Relaxed surfaces of InBi (P4/nmm)

Miller indices refer to the conventional cell with roughly a = 5.0 Å, c = 4.8 Å. A slab's termination, or an adsorbate's site, needn't be the most stable one. Unless it was free, the lattice is the bulk crystal's, which may come from another functional.

A (001) slab (4 Bi and 4 In atoms), relaxed in RPBE:
8
Lattice="4.8627 0 0 0 4.8627 0 0 0 23.6639" pbc="T T F"
Bi 2.431 0 7.189
In 0 0 9.094
In 2.431 2.431 9.094
Bi 0 2.431 11.117
Bi 2.431 0 12.547
In 0 0 14.57
In 2.431 2.431 14.57
Bi 0 2.431 16.474

A (001) slab with CO added as an adsorbate (8 Bi, 1 C, 8 In and 1 O atoms), relaxed in RPBE with the first 10 atoms held:
18
Lattice="4.8627 4.8627 0 -4.8627 4.8627 0 0 0 23.6639" pbc="T T F"
Bi -2.431 4.863 5.939
Bi 2.431 4.863 5.939
In 0 0 7.844
In -2.431 2.431 7.844
In 2.431 2.431 7.844
In 0 4.863 7.844
Bi 0 2.431 9.867
Bi 0 7.294 9.867
Bi -2.431 4.863 11.297
Bi 2.431 4.863 11.297
In 0 -0.001 13.323
In -2.431 2.431 13.323
In 2.431 2.431 13.322
In 0 4.861 13.322
Bi 0 2.431 15.223
Bi 0 7.292 15.222
C 0.177 7.167 19.803
O 0.353 8.187 20.281

A (001) slab with CO2H added as an adsorbate (8 Bi, 1 C, 1 H, 8 In and 2 O atoms), relaxed in RPBE with the first 10 atoms held:
20
Lattice="4.8627 4.8627 0 -4.8627 4.8627 0 0 0 23.6639" pbc="T T F"
Bi -2.431 4.863 5.939
Bi 2.431 4.863 5.939
In 0 0 7.844
In -2.431 2.431 7.844
In 2.431 2.431 7.844
In 0 4.863 7.844
Bi 0 2.431 9.867
Bi 0 7.294 9.867
Bi -2.431 4.863 11.297
Bi 2.431 4.863 11.297
In 0 4.967 13.313
In -2.328 7.297 13.306
In 2.328 7.297 13.306
In 0 9.642 13.318
Bi 0 2.436 15.078
Bi 0 7.301 15.297
C 0 2.289 17.491
O 0 3.55 18.019
O 0 1.271 18.143
H 0 3.451 18.999
